Relaxed structures: Pnma NaMgF3(101) on C2/c BiVO4(010)

1 cell of NaMgF3(101) on 2 of BiVO4(010), with [10-1] along [100]; the film is strained by −4.2% and −4.5% in the plane and +3.4% along its normal. The learned potential PET-MAD placed the film on the substrate, for up to three pairs of terminations. DFT then relaxed up to 6 Å on each side of the interface, with the rest of the substrate held and the rest of the film rigid, and the same atoms of each slab alone.

The interface (16 Bi, 60 F, 20 Mg, 20 Na, 64 O and 16 V atoms), relaxed in r2SCAN+rVV10:
196
Lattice="-5.1087 5.1177 0 -5.112 -5.1177 0 0 0 56" pbc="T T F"
O -4.595 -1.139 7.123
O -8.204 1.145 7.119
O -3.094 1.145 7.119
O -4.593 3.979 7.123
Bi -6.381 -2.555 8.095
V -8.945 0.001 8.061
V -3.835 0.001 8.061
Bi -6.38 2.562 8.095
O -7.616 -0.827 8.947
O -2.506 -0.827 8.947
O -5.147 -4.286 8.967
O -5.145 0.831 8.967
O -5.132 -1.796 9.899
O -7.636 1.801 9.906
O -2.525 1.801 9.906
O -5.131 3.321 9.899
V -3.833 -2.56 10.802
Bi -6.386 -0.001 10.804
Bi -1.275 -0.001 10.804
V -3.831 2.557 10.802
O -4.519 -3.791 11.748
O -8.263 -1.323 11.742
O -3.153 -1.323 11.742
O -4.517 1.327 11.748
O -5.676 -1.288 12.85
O -7.1 1.288 12.85
O -1.99 1.288 12.85
O -5.674 3.829 12.85
V -6.389 -2.559 13.771
Bi -8.943 0 13.766
Bi -3.833 0 13.766
V -6.387 2.559 13.771
O -5.112 -3.282 14.688
O -7.666 -1.835 14.688
O -2.555 -1.835 14.688
O -5.11 1.835 14.688
O -5.111 -0.724 15.726
O -7.665 0.723 15.726
O -2.555 0.723 15.726
O -5.109 4.394 15.726
Bi -3.834 -2.559 16.647
V -6.388 0 16.642
V -1.278 0 16.642
Bi -3.832 2.559 16.647
O -5.676 -3.847 17.564
O -7.101 -1.271 17.564
O -1.991 -1.271 17.564
O -5.675 1.271 17.564
O -4.546 -1.271 18.632
O -8.23 1.271 18.632
O -3.12 1.271 18.632
O -4.544 3.847 18.632
Bi -6.389 -2.559 19.549
Bi -6.387 2.559 19.549
V -8.943 0 19.554
V -3.833 0 19.554
O -5.112 -4.394 20.47
O -7.666 -0.724 20.47
O -2.556 -0.723 20.47
O -5.11 0.723 20.47
O -5.111 -1.835 21.508
O -7.665 1.835 21.508
O -2.555 1.835 21.508
O -5.109 3.282 21.508
V -3.834 -2.559 22.424
Bi -6.388 0 22.429
Bi -1.278 0 22.429
V -3.832 2.559 22.424
O -4.547 -3.829 23.346
O -8.231 -1.288 23.346
O -3.12 -1.288 23.346
O -4.545 1.288 23.346
O -5.702 -1.353 24.435
O -7.1 1.292 24.43
O -1.986 1.312 24.386
O -5.709 3.794 24.446
Bi -8.868 0.05 25.343
Bi -3.789 -0.002 25.33
V -6.379 -2.595 25.38
V -6.376 2.548 25.383
O -5.024 -3.282 26.25
O -7.618 -1.751 26.281
O -2.508 -1.786 26.308
O -5.038 1.857 26.26
O -2.396 0.866 26.959
O -7.533 0.829 27.129
O -4.984 -0.799 27.379
O -5.012 4.384 27.494
V -6.347 0.06 28.132
V -1.321 0.159 28.106
Bi -3.809 2.659 28.138
Bi -3.821 -2.502 28.237
O -5.895 -3.648 29.017
O -2.359 -0.786 29.04
O -7.226 -0.996 29.103
O -5.628 1.269 29.062
F -4.347 3.216 30.392
F -4.489 -1.762 30.48
F -8.906 0.774 30.565
F -7.098 2.604 30.942
Mg -5.425 -3.452 31.088
Mg -7.962 -0.82 31.089
Mg -2.799 -0.835 31.116
Mg -5.446 1.732 31.107
F -3.838 0.732 31.375
F -6.94 -2.386 31.546
F -1.167 0.035 31.483
F -6.466 0.214 31.67
Na -7.839 1.615 32.828
Na -5.257 -1.034 32.907
F -4.92 -3.329 33.045
F -8.527 -0.785 33.023
F -2.976 -1.266 33.081
F -5.399 2.248 33.056
Na -3.094 1.924 33.156
Na -5.595 4.438 33.39
F -1.87 0.731 34.503
F -6.457 -1.719 34.629
F -4.559 0.192 34.652
F -7.17 0.919 34.794
Mg -5.493 -3.312 35.017
Mg -8.048 -0.763 35.014
Mg -2.954 -0.752 35.031
Mg -5.487 1.797 35.03
F -3.81 2.676 35.256
F -9.648 0.197 35.403
F -6.455 3.398 35.398
F -4.01 -2.249 35.56
Na -5.396 -0.857 36.738
Na -7.888 1.641 36.845
F -6.033 -3.264 36.98
F -7.602 -0.725 37.002
F -2.994 -0.22 36.98
F -5.529 1.352 37.002
Na -0.637 -0.509 37.137
Na -3.128 1.988 37.245
F -4.506 3.367 38.429
F -9.103 0.919 38.554
F -7.171 2.856 38.556
F -4.691 -1.565 38.71
Mg -5.582 -3.232 38.949
Mg -8.137 -0.673 38.948
Mg -3.026 -0.672 38.948
Mg -5.58 1.886 38.949
F -1.361 0.22 39.188
F -7.168 -2.264 39.343
F -3.989 0.917 39.343
F -6.656 0.405 39.468
Na -8.033 1.785 40.654
Na -5.417 -0.835 40.761
F -5.13 -3.201 40.918
F -3.058 -1.124 40.918
F -8.67 -0.623 40.895
F -5.631 2.421 40.895
Na -3.274 2.133 41.053
Na -0.656 -0.488 41.161
F -2.034 0.891 42.345
F -6.631 -1.557 42.469
F -4.699 0.38 42.472
F -7.328 1.076 42.626
Mg -5.665 -3.149 42.864
Mg -8.219 -0.591 42.865
Mg -3.108 -0.59 42.864
Mg -5.663 1.97 42.863
F -3.998 2.861 43.104
F -9.805 0.377 43.258
F -6.626 3.558 43.259
F -4.184 -2.071 43.384
Na -5.565 -0.687 44.567
Na -8.059 1.805 44.689
F -6.194 -3.091 44.811
F -3.17 -0.057 44.811
F -7.786 -0.548 44.854
F -5.707 1.534 44.853
Na -0.804 -0.338 44.954
Na -3.311 2.174 45.091
F -4.706 3.569 46.327
F -4.135 -3.998 46.447
F -2.263 -2.121 46.445
F -4.879 -1.378 46.556
Mg -5.755 -3.062 46.783
Mg -8.297 -0.486 46.819
Mg -3.197 -0.498 46.781
Mg -5.768 2.047 46.817
F -1.519 0.377 46.971
F -7.362 -2.112 47.158
F -4.143 1.11 47.158
F -6.782 0.53 47.381
Na -5.497 -0.759 48.627
Na -8.222 1.978 48.586
F -5.445 -3.039 48.78
F -3.218 -0.812 48.778
F -8.764 -0.458 48.792
Na -3.543 2.405 48.832
F -5.798 2.518 48.79
Na -0.79 -0.354 48.891

The strained slab of Pnma NaMgF3(101) alone (60 F, 20 Mg and 20 Na atoms), relaxed in r2SCAN+rVV10:
100
Lattice="-5.1087 5.1177 0 -5.112 -5.1177 0 0 0 32" pbc="T T F"
F -4.216 3.074 6.729
F -4.47 -1.788 7.143
F -8.941 0.703 7.051
F -6.957 2.69 7.062
Mg -8.042 -0.89 7.476
Mg -5.365 1.787 7.479
Mg -5.344 -3.427 7.554
Mg -2.832 -0.912 7.557
F -1.244 0.1 7.705
F -6.478 0.223 7.78
F -6.911 -2.385 7.87
F -3.872 0.656 7.878
Na -7.812 1.564 9.095
Na -5.28 -0.975 9.202
F -8.498 -0.816 9.408
F -5.441 2.245 9.41
F -4.909 -3.391 9.478
F -2.87 -1.349 9.48
Na -3.06 1.926 9.527
Na -5.603 4.464 9.692
F -1.86 0.715 10.877
F -6.442 -1.725 10.981
F -4.537 0.184 10.987
F -7.164 0.908 11.132
Mg -5.482 -3.322 11.404
Mg -8.04 -0.774 11.393
Mg -2.94 -0.776 11.404
Mg -5.483 1.786 11.393
F -3.8 2.659 11.62
F -9.635 0.184 11.792
F -6.44 3.382 11.794
F -4.009 -2.251 11.958
Na -5.388 -0.868 13.11
Na -7.881 1.63 13.217
F -6.025 -3.275 13.351
F -7.594 -0.736 13.374
F -2.987 -0.231 13.351
F -5.522 1.341 13.374
Na -0.629 -0.52 13.509
Na -3.12 1.978 13.617
F -4.498 3.356 14.801
F -9.095 0.909 14.926
F -7.163 2.845 14.928
F -4.684 -1.576 15.082
Mg -5.574 -3.243 15.321
Mg -8.129 -0.684 15.32
Mg -3.018 -0.683 15.32
Mg -5.572 1.875 15.321
F -1.353 0.209 15.56
F -7.161 -2.275 15.715
F -3.982 0.906 15.715
F -6.648 0.395 15.84
Na -8.025 1.774 17.026
Na -5.409 -0.846 17.133
F -5.122 -3.212 17.29
F -3.05 -1.135 17.29
F -8.662 -0.633 17.267
F -5.624 2.411 17.267
Na -3.266 2.122 17.425
Na -0.648 -0.498 17.533
F -2.027 0.88 18.717
F -6.623 -1.567 18.841
F -4.692 0.369 18.844
F -7.321 1.066 18.998
Mg -5.657 -3.16 19.235
Mg -8.211 -0.601 19.237
Mg -3.101 -0.601 19.236
Mg -5.655 1.959 19.235
F -3.99 2.85 19.476
F -9.798 0.366 19.63
F -6.619 3.548 19.631
F -4.177 -2.081 19.756
Na -5.558 -0.698 20.939
Na -8.051 1.795 21.061
F -6.187 -3.101 21.183
F -7.778 -0.558 21.226
F -3.163 -0.068 21.183
F -5.7 1.523 21.225
Na -0.796 -0.349 21.326
Na -3.303 2.163 21.463
F -4.699 3.558 22.699
F -4.127 -4.009 22.819
F -2.256 -2.131 22.817
F -4.871 -1.389 22.928
Mg -5.747 -3.072 23.155
Mg -8.29 -0.496 23.191
Mg -3.189 -0.509 23.154
Mg -5.761 2.037 23.189
F -1.511 0.367 23.343
F -7.354 -2.122 23.53
F -4.136 1.099 23.53
F -6.774 0.52 23.753
Na -5.489 -0.77 24.999
Na -8.214 1.967 24.958
F -5.437 -3.049 25.152
F -3.211 -0.823 25.15
F -8.756 -0.469 25.164
Na -3.535 2.394 25.204
F -5.79 2.507 25.162
Na -0.783 -0.365 25.262

The interface (16 Bi, 60 F, 20 Mg, 20 Na, 64 O and 16 V atoms), relaxed in r2SCAN+rVV10:
196
Lattice="-5.1087 5.1177 0 -5.112 -5.1177 0 0 0 56" pbc="T T F"
O -4.989 -1.79 7.14
O -7.814 1.825 7.111
O -2.704 1.825 7.111
O -4.987 3.327 7.14
V -3.837 -2.558 8.066
Bi -6.379 -0.02 8.098
Bi -1.269 -0.02 8.098
V -3.836 2.559 8.066
O -4.661 -3.889 8.952
O -8.112 -1.245 8.964
O -3.001 -1.245 8.964
O -4.659 1.229 8.952
O -5.63 -1.258 9.91
O -7.146 1.259 9.909
O -2.035 1.259 9.909
O -5.629 3.86 9.91
V -6.392 -2.56 10.809
Bi -8.941 0.001 10.812
Bi -3.83 0.001 10.812
V -6.391 2.558 10.809
O -5.154 -3.247 11.749
O -5.153 1.871 11.749
O -7.625 -1.872 11.754
O -2.515 -1.872 11.754
O -5.111 -0.724 12.84
O -7.665 0.723 12.84
O -2.555 0.723 12.84
O -5.109 4.394 12.84
Bi -3.834 -2.559 13.761
V -6.388 0 13.757
V -1.278 0 13.757
Bi -3.832 2.559 13.761
O -5.676 -3.847 14.678
O -7.101 -1.271 14.678
O -1.991 -1.271 14.678
O -5.675 1.271 14.678
O -4.546 -1.271 15.746
O -8.23 1.271 15.746
O -3.12 1.271 15.746
O -4.544 3.847 15.746
Bi -6.389 -2.559 16.663
V -8.943 0 16.668
V -3.833 0 16.668
Bi -6.387 2.559 16.663
O -5.112 -4.394 17.584
O -7.666 -0.724 17.584
O -2.556 -0.723 17.584
O -5.11 0.723 17.584
O -5.111 -1.835 18.623
O -7.665 1.835 18.623
O -2.555 1.835 18.623
O -5.109 3.282 18.623
V -3.834 -2.559 19.539
Bi -6.388 0 19.544
Bi -1.278 0 19.544
V -3.832 2.559 19.539
O -4.547 -3.829 20.46
O -8.231 -1.288 20.46
O -3.12 -1.288 20.46
O -4.545 1.288 20.46
O -5.676 -1.288 21.528
O -7.1 1.288 21.528
O -1.99 1.288 21.528
O -5.674 3.829 21.528
Bi -8.943 0 22.445
Bi -3.833 0 22.445
V -6.389 -2.559 22.45
V -6.387 2.559 22.45
O -5.112 -3.282 23.366
O -7.666 -1.835 23.366
O -2.555 -1.835 23.366
O -5.11 1.835 23.366
O -5.139 -0.715 24.39
O -7.593 0.694 24.435
O -2.511 0.687 24.447
O -5.118 4.401 24.433
Bi -3.83 -2.513 25.333
Bi -3.879 2.636 25.346
V -6.351 0.012 25.383
V -1.267 0.013 25.385
O -5.694 -3.767 26.263
O -7.192 -1.224 26.285
O -2.047 -1.225 26.311
O -5.671 1.366 26.254
O -4.696 -1.116 26.966
O -4.657 3.975 27.137
O -8.143 1.407 27.394
O -3.101 1.375 27.507
Bi -6.488 -2.541 28.148
V -9.002 0.041 28.141
V -3.992 -0.045 28.115
Bi -6.443 2.568 28.249
O -3.048 -1.086 29.049
O -5.301 0.498 29.028
O -5.105 -4.355 29.069
O -7.948 -0.841 29.113
F -7.043 -3.072 30.4
F -7.182 1.902 30.487
F -4.602 2.595 30.581
F -1.319 -0.712 30.951
Mg -5.562 -4.175 31.114
Mg -8.121 -1.573 31.098
Mg -2.997 -1.523 31.125
Mg -5.492 0.966 31.097
F -4.563 -2.564 31.38
F -3.864 0.11 31.492
F -6.556 -0.551 31.558
F -9.152 -0.075 31.679
Na -5.438 3.662 32.834
Na -7.906 1.133 32.917
F -3.045 2.978 33.032
F -6.076 -4.126 33.063
F -2.567 -1.701 33.088
F -5.615 1.472 33.055
Na -5.745 -1.823 33.165
Na -3.151 0.796 33.399
F -4.561 -0.592 34.512
F -7.226 -0.066 34.642
F -4.023 -3.282 34.658
F -4.747 4.336 34.802
Mg -5.625 -4.215 35.038
Mg -8.178 -1.661 35.022
Mg -3.078 -1.677 35.04
Mg -5.632 0.899 35.026
F -6.502 -2.536 35.264
F -2.113 -0.067 35.405
F -4.026 1.856 35.412
F -6.693 2.383 35.569
Na -8.082 0.994 36.747
Na -5.464 3.613 36.853
F -5.179 -4.256 37.01
F -3.608 -1.717 36.988
F -8.216 -1.215 37.011
F -5.681 0.357 36.988
Na -3.323 0.646 37.146
Na -5.815 -1.852 37.254
F -2.082 1.887 38.437
F -1.569 -0.783 38.562
F -4.747 2.398 38.565
F -7.377 1.702 38.719
Mg -5.714 -4.308 38.956
Mg -8.268 -1.749 38.957
Mg -3.157 -1.749 38.957
Mg -5.712 0.809 38.956
F -4.047 -0.083 39.197
F -4.744 -2.717 39.351
F -6.676 -0.78 39.351
F -9.342 -0.269 39.476
Na -5.608 3.47 40.662
Na -8.103 0.972 40.769
F -2.705 -1.78 40.926
F -1.135 0.759 40.904
F -5.743 1.261 40.926
F -3.207 2.833 40.904
Na -5.961 -1.996 41.061
Na -3.342 0.624 41.169
F -4.721 -0.754 42.353
F -4.207 -3.424 42.478
F -7.386 -0.243 42.48
F -4.903 4.178 42.635
Mg -5.796 -4.39 42.873
Mg -8.35 -1.833 42.872
Mg -3.241 -1.832 42.872
Mg -5.794 0.727 42.873
F -6.686 -2.724 43.112
F -2.271 -0.241 43.267
F -4.203 1.696 43.267
F -6.869 2.207 43.392
Na -8.251 0.824 44.576
Na -5.634 3.449 44.697
F -3.77 -1.89 44.819
F -5.856 0.194 44.819
F -5.363 -4.433 44.862
F -8.395 -1.397 44.861
Na -3.49 0.475 44.962
Na -5.998 -2.037 45.099
F -2.283 1.685 46.335
F -1.71 -0.983 46.456
F -4.948 2.257 46.453
F -7.564 1.515 46.564
Mg -3.33 -1.919 46.792
Mg -5.883 0.635 46.79
Mg -0.762 0.622 46.828
Mg -3.344 3.207 46.826
F -4.205 -0.241 46.979
F -4.938 -2.869 47.166
F -6.83 -0.973 47.167
F -9.469 -0.394 47.39
Na -8.183 0.896 48.636
Na -5.798 3.276 48.594
Na -6.231 -2.268 48.84
F -3.021 -1.942 48.789
F -1.229 0.595 48.8
F -5.904 0.949 48.787
F -3.373 2.737 48.799
Na -3.476 0.491 48.899

The interface (16 Bi, 60 F, 20 Mg, 20 Na, 64 O and 16 V atoms), relaxed in r2SCAN+rVV10:
196
Lattice="-5.1087 5.1177 0 -5.112 -5.1177 0 0 0 56" pbc="T T F"
O -4.595 -1.139 6.864
O -8.204 1.145 6.859
O -3.094 1.145 6.859
O -4.593 3.979 6.864
Bi -6.381 -2.555 7.835
V -8.945 0.001 7.801
V -3.835 0.001 7.801
Bi -6.38 2.562 7.835
O -5.147 -4.286 8.707
O -7.616 -0.827 8.687
O -2.506 -0.827 8.687
O -5.145 0.831 8.707
O -5.132 -1.796 9.639
O -7.636 1.801 9.646
O -2.525 1.801 9.646
O -5.131 3.321 9.639
V -3.833 -2.56 10.542
Bi -6.386 -0.001 10.544
Bi -1.275 -0.001 10.544
V -3.831 2.557 10.542
O -4.519 -3.791 11.488
O -8.263 -1.323 11.482
O -3.153 -1.323 11.482
O -4.517 1.327 11.488
O -5.676 -1.288 12.59
O -7.1 1.288 12.59
O -1.99 1.288 12.59
O -5.674 3.829 12.59
V -6.389 -2.559 13.512
Bi -8.943 0 13.507
Bi -3.833 0 13.507
V -6.387 2.559 13.512
O -5.112 -3.282 14.428
O -7.666 -1.835 14.428
O -2.555 -1.835 14.428
O -5.11 1.835 14.428
O -5.111 -0.724 15.466
O -7.665 0.723 15.466
O -2.555 0.723 15.466
O -5.109 4.394 15.466
Bi -3.834 -2.559 16.387
V -6.388 0 16.382
V -1.278 0 16.382
Bi -3.832 2.559 16.387
O -5.676 -3.847 17.304
O -7.101 -1.271 17.304
O -1.991 -1.271 17.304
O -5.675 1.271 17.304
O -4.546 -1.271 18.372
O -8.23 1.271 18.372
O -3.12 1.271 18.372
O -4.544 3.847 18.372
Bi -6.389 -2.559 19.289
V -8.943 0 19.294
V -3.833 0 19.294
Bi -6.387 2.559 19.289
O -5.112 -4.394 20.21
O -7.666 -0.724 20.21
O -2.556 -0.723 20.21
O -5.11 0.723 20.21
O -5.111 -1.835 21.248
O -7.665 1.835 21.248
O -2.555 1.835 21.248
O -5.109 3.282 21.248
V -3.834 -2.559 22.164
Bi -6.388 0 22.169
Bi -1.278 0 22.169
V -3.832 2.559 22.164
O -4.547 -3.829 23.086
O -8.231 -1.288 23.086
O -3.12 -1.288 23.086
O -4.545 1.288 23.086
O -5.69 -1.319 24.172
O -7.06 1.33 24.186
O -1.965 1.319 24.202
O -5.682 3.809 24.165
V -6.413 -2.545 25.136
Bi -8.973 -0.007 25.115
Bi -3.882 -0.029 25.091
V -6.407 2.585 25.121
O -7.748 -1.843 25.998
O -2.639 -1.838 25.976
O -5.17 -3.359 26.071
O -5.157 1.771 26.06
O -5.175 4.277 26.827
O -5.212 -0.885 26.855
O -7.804 0.764 27.142
O -2.706 0.753 27.13
V -1.293 -0.063 27.828
Bi -3.967 -2.578 27.935
V -6.426 -0.087 27.866
Bi -3.999 2.484 27.892
O -1.853 -1.36 28.69
O -5.517 -4.108 28.804
O -7.032 -1.301 28.816
O -5.465 0.979 28.763
F -4.308 -1.986 30.465
F -4.385 2.977 30.618
Na -9.529 0.341 30.69
Na -7.056 -2.436 30.786
Na -2.104 -1.923 30.802
F -2.576 0.526 30.8
F -7.376 1.02 30.783
Na -4.803 0.43 30.884
F -6.135 -0.971 32.147
F -5.58 -3.642 32.245
F -6.226 3.997 32.515
F -8.809 -0.38 32.583
Mg -4.662 -2.042 32.688
Mg -7.181 0.541 32.681
Mg -2.079 0.526 32.712
Mg -4.552 3.081 32.686
F -5.527 1.474 32.926
F -2.889 2.225 32.955
F -3.665 -0.467 33.084
F -3.1 -3.026 33.176
Na -4.51 -4.492 34.439
Na -1.888 -1.846 34.549
F -5.157 -2.101 34.652
F -7.17 0.047 34.668
F -1.617 0.5 34.688
F -4.657 3.483 34.704
Na -4.867 0.309 34.792
Na -7.37 -2.186 34.938
F -3.626 1.523 36.129
F -3.113 -1.147 36.254
F -6.291 2.034 36.256
F -3.812 -3.78 36.411
Mg -4.701 -2.113 36.649
Mg -7.256 0.444 36.648
Mg -2.146 0.445 36.648
Mg -4.699 3.004 36.649
F -5.591 -0.447 36.889
F -6.288 -3.081 37.043
F -8.22 -1.144 37.043
F -0.666 -0.633 37.168
Na -2.044 -2.012 38.354
Na -4.538 -4.51 38.461
F -4.249 -2.144 38.618
F -2.679 0.395 38.595
F -7.287 0.896 38.618
F -4.751 2.469 38.596
Na -7.505 -2.36 38.753
Na -4.886 0.26 38.861
F -6.265 -1.119 40.045
F -5.752 -3.789 40.17
F -8.93 -0.608 40.172
F -1.339 -1.304 40.326
Mg -4.785 -2.196 40.564
Mg -7.338 0.363 40.565
Mg -2.228 0.363 40.565
Mg -4.782 2.92 40.564
F -3.118 2.029 40.804
F -3.815 -0.605 40.959
F -5.747 1.332 40.959
F -3.305 -3.275 41.084
Na -4.682 -4.654 42.27
Na -2.064 -2.034 42.377
F -5.318 -2.247 42.511
F -7.39 -0.173 42.511
F -1.776 0.332 42.534
F -4.814 3.373 42.534
Na -5.032 0.116 42.669
Na -7.525 -2.382 42.777
F -3.797 1.349 43.934
F -3.274 -1.328 44.096
F -6.471 1.871 44.097
F -3.999 -3.969 44.264
Mg -4.872 -2.286 44.485
Mg -7.427 0.271 44.486
Mg -2.315 0.284 44.474
Mg -4.86 2.833 44.474
F -5.748 -0.605 44.749
F -6.471 -3.235 44.895
F -8.374 -1.328 44.896
F -0.824 -0.792 45.005
Na -2.19 -2.16 46.193
Na -4.736 -4.704 46.357
F -2.885 0.217 46.404
F -4.93 2.262 46.403
F -4.419 -2.323 46.472
F -7.468 0.727 46.472
Na -7.627 -2.488 46.68
Na -5.097 0.047 46.775
F -5.999 -3.898 48.023
F -9.04 -0.854 48.024
F -6.435 -1.292 48.124
F -1.444 -1.411 48.197
Mg -2.457 0.179 48.315
Mg -4.965 2.69 48.312
Mg -4.865 -2.399 48.392
Mg -7.542 0.28 48.393
F -3.963 -0.813 48.833
F -5.956 1.184 48.83
F -3.332 1.814 48.752
F -3.583 -3.552 49.146

The strained slab of Pnma NaMgF3(101) alone (60 F, 20 Mg and 20 Na atoms), relaxed in r2SCAN+rVV10:
100
Lattice="-5.1087 5.1177 0 -5.112 -5.1177 0 0 0 32" pbc="T T F"
Na -1.914 -1.85 6.732
Na -4.259 -4.199 6.796
F -4.147 -1.953 6.845
F -7.124 1.033 6.847
F -2.397 0.573 6.85
F -4.6 2.778 6.852
Na -7.434 -2.264 7
Na -4.708 0.464 7.043
F -6.147 -0.972 8.247
F -5.569 -3.614 8.46
F -8.785 -0.394 8.46
F -1.193 -1.129 8.656
Mg -4.631 -1.988 8.806
Mg -7.16 0.547 8.806
Mg -2.066 0.552 8.834
Mg -4.622 3.112 8.834
F -2.942 2.234 9.069
F -3.682 -0.388 9.195
F -5.563 1.499 9.202
F -3.123 -3.061 9.308
Na -4.513 -4.453 10.53
Na -1.91 -1.85 10.669
F -5.151 -2.053 10.776
F -7.226 0.025 10.776
F -1.625 0.525 10.815
F -4.648 3.556 10.815
Na -4.871 0.301 10.942
Na -7.369 -2.194 11.056
F -3.637 1.541 12.246
F -3.124 -1.129 12.37
F -6.302 2.052 12.373
F -3.823 -3.762 12.527
Mg -4.712 -2.095 12.765
Mg -7.267 0.462 12.764
Mg -2.157 0.463 12.764
Mg -4.71 3.022 12.765
F -5.602 -0.429 13.005
F -6.299 -3.063 13.159
F -8.231 -1.126 13.159
F -0.677 -0.615 13.284
Na -2.055 -1.994 14.471
Na -4.549 -4.492 14.577
F -4.26 -2.126 14.734
F -2.69 0.413 14.712
F -7.298 0.915 14.735
F -4.762 2.487 14.712
Na -7.516 -2.342 14.869
Na -4.897 0.278 14.977
F -6.276 -1.101 16.161
F -5.763 -3.771 16.286
F -8.941 -0.59 16.288
F -1.349 -1.286 16.443
Mg -4.796 -2.178 16.68
Mg -7.349 0.381 16.681
Mg -2.239 0.381 16.681
Mg -4.793 2.938 16.68
F -3.129 2.047 16.921
F -3.826 -0.587 17.075
F -5.758 1.35 17.075
F -3.316 -3.257 17.2
Na -4.693 -4.636 18.386
Na -2.075 -2.016 18.493
F -5.329 -2.229 18.627
F -7.401 -0.155 18.627
F -1.787 0.35 18.65
F -4.825 3.391 18.65
Na -5.043 0.134 18.785
Na -7.535 -2.364 18.893
F -3.808 1.367 20.05
F -3.285 -1.31 20.213
F -6.482 1.89 20.214
F -4.011 -3.951 20.381
Mg -4.883 -2.268 20.601
Mg -7.438 0.289 20.602
Mg -2.326 0.302 20.59
Mg -4.871 2.851 20.59
F -5.759 -0.587 20.866
F -6.482 -3.216 21.012
F -8.385 -1.31 21.012
F -0.835 -0.774 21.121
Na -2.201 -2.142 22.309
Na -4.747 -4.686 22.474
F -2.896 0.235 22.52
F -4.941 2.28 22.519
F -4.43 -2.305 22.588
F -7.479 0.745 22.588
Na -7.638 -2.47 22.796
Na -5.108 0.065 22.892
F -6.01 -3.88 24.139
F -9.051 -0.836 24.141
F -6.446 -1.274 24.241
F -1.455 -1.393 24.313
Mg -2.468 0.198 24.431
Mg -4.976 2.708 24.429
Mg -4.876 -2.381 24.508
Mg -7.553 0.298 24.509
F -3.974 -0.795 24.949
F -5.967 1.202 24.947
F -3.343 1.832 24.869
F -3.594 -3.534 25.262
